Relaxed structures: P4/nmm BiOF(001) on Fd-3m Si(110)

3 cells of BiOF(001) on 2 of Si(110), with [100] along [1-10]; the film is strained by +3.0% and −2.9% in the plane and +0.3% along its normal. The learned potential PET-MAD placed the film on the substrate, for up to three pairs of terminations. DFT then relaxed up to 6 Å on each side of the interface, with the rest of the substrate held and the rest of the film rigid, and the same atoms of each slab alone.

The interface (18 Bi, 18 F, 4 H, 18 O and 48 Si atoms), relaxed in r2SCAN+rVV10:
106
Lattice="3.8403 0 0 0 10.862 0 0 0 56" pbc="T T F"
H 0.008 2.223 7.379
H 1.932 4.58 7.379
H 0.008 7.654 7.379
H 1.932 10.011 7.379
Si 1.927 0.02 8.595
Si 0.008 1.355 8.596
Si 1.927 5.451 8.595
Si 0.008 6.786 8.596
Si 0.006 2.723 10.495
Si 1.927 4.077 10.494
Si 0.006 8.154 10.495
Si 1.927 9.508 10.494
Si 1.922 0.004 12.409
Si 0.004 1.359 12.407
Si 1.922 5.435 12.409
Si 0.004 6.79 12.407
Si 0 2.716 14.322
Si 1.92 4.073 14.322
Si 0 8.146 14.322
Si 1.92 9.504 14.322
Si 1.92 0 16.242
Si 0 1.358 16.242
Si 1.92 5.431 16.242
Si 0 6.789 16.242
Si 0 2.716 18.162
Si 1.92 4.073 18.162
Si 0 8.146 18.162
Si 1.92 9.504 18.162
Si 1.92 0 20.083
Si 0 1.358 20.083
Si 1.92 5.431 20.083
Si 0 6.789 20.083
Si 0 2.716 22.003
Si 1.92 4.073 22.003
Si 0 8.146 22.003
Si 1.92 9.504 22.003
Si 1.92 0 23.923
Si 0 1.358 23.923
Si 1.92 5.431 23.923
Si 0 6.789 23.923
Si 1.92 4.044 25.811
Si 3.839 8.154 25.849
Si 0 2.685 25.879
Si 1.919 9.512 25.856
Si 1.919 5.45 27.676
Si 3.84 1.34 27.837
Si 3.84 6.791 27.765
Si 1.92 10.85 27.807
Si 1.916 3.963 29.453
Si 1.923 9.329 29.587
Si 3.835 2.675 29.792
Si 0.003 7.987 29.786
F 1.917 4.961 30.806
F 1.922 10.213 31.087
F 1.933 7.114 32.227
Bi 0.003 1.186 32.575
Bi 3.834 4.992 32.671
Bi 0.006 8.417 32.76
O 1.927 1.268 33.728
O 0.023 3.042 33.749
O 1.924 4.872 33.854
O 0.009 6.685 34.087
O 1.932 8.591 34.229
O 0.013 10.415 34.278
Bi 1.796 3.083 35.196
Bi 1.929 10.433 35.34
Bi 1.897 6.734 35.374
F 0.147 4.683 36.058
F 0.093 1.619 36.152
F 0.061 8.161 36.312
F 1.943 3.012 38.057
F 1.943 6.633 38.057
F 1.943 10.254 38.057
Bi 0.019 1.197 38.913
Bi 0.019 4.817 38.913
Bi 0.019 8.438 38.913
O 1.94 1.197 40.184
O 0.019 3.007 40.243
O 1.94 4.817 40.184
O 0.019 6.628 40.243
O 1.94 8.438 40.184
O 0.019 10.248 40.243
Bi 1.94 3.008 41.514
Bi 1.94 6.629 41.514
Bi 1.94 10.249 41.514
F 0.019 1.2 42.367
F 0.019 4.82 42.367
F 0.019 8.441 42.367
F 2.07 3.014 44.25
F 2.07 6.635 44.25
F 2.07 10.256 44.25
Bi 3.673 1.198 45.139
Bi 3.673 4.818 45.139
Bi 3.673 8.439 45.139
O 1.846 1.199 46.395
O 1.846 4.82 46.395
O 1.846 8.44 46.395
O 3.763 3.009 46.475
O 3.763 6.63 46.475
O 3.763 10.251 46.475
Bi 1.698 3.001 47.745
Bi 1.698 6.622 47.745
Bi 1.698 10.242 47.745
F 0.252 1.211 48.591
F 0.252 4.831 48.591
F 0.252 8.452 48.591

The strained slab of P4/nmm BiOF(001) alone (18 Bi, 18 F and 18 O atoms), relaxed in r2SCAN+rVV10:
54
Lattice="3.8403 0 0 0 10.862 0 0 0 30.24" pbc="T T F"
F 2.151 3.045 6.778
F 2.151 6.667 6.778
F 2.151 10.286 6.778
Bi 3.621 1.234 7.603
Bi 3.622 4.854 7.603
Bi 3.622 8.475 7.603
O 1.844 1.234 8.869
O 3.768 3.044 8.943
O 1.845 4.855 8.868
O 3.768 6.665 8.943
O 1.845 8.475 8.869
O 3.768 10.285 8.943
Bi 1.757 3.044 10.202
Bi 1.757 6.665 10.203
Bi 1.757 10.285 10.203
F 0.132 1.235 11.074
F 0.131 4.854 11.074
F 0.132 8.475 11.074
F 1.928 3.044 12.964
F 1.928 6.665 12.964
F 1.928 10.286 12.964
Bi 0.004 1.229 13.821
Bi 0.004 4.849 13.821
Bi 0.004 8.47 13.821
O 1.925 1.229 15.091
O 1.925 4.849 15.091
O 1.925 8.47 15.091
O 0.004 3.039 15.15
O 0.004 6.66 15.15
O 0.004 10.28 15.15
Bi 1.925 3.04 16.421
Bi 1.925 6.661 16.421
Bi 1.925 10.281 16.421
F 0.004 1.232 17.275
F 0.004 4.852 17.275
F 0.004 8.473 17.275
F 2.055 3.046 19.158
F 2.055 6.667 19.158
F 2.055 10.288 19.158
Bi 3.658 1.23 20.047
Bi 3.658 4.85 20.047
Bi 3.658 8.471 20.047
O 1.831 1.231 21.303
O 1.831 4.852 21.303
O 1.831 8.472 21.303
O 3.748 3.041 21.383
O 3.748 6.662 21.383
O 3.748 10.283 21.383
Bi 1.683 3.033 22.653
Bi 1.683 6.653 22.653
Bi 1.683 10.274 22.653
F 0.237 1.243 23.499
F 0.237 4.863 23.499
F 0.237 8.484 23.499
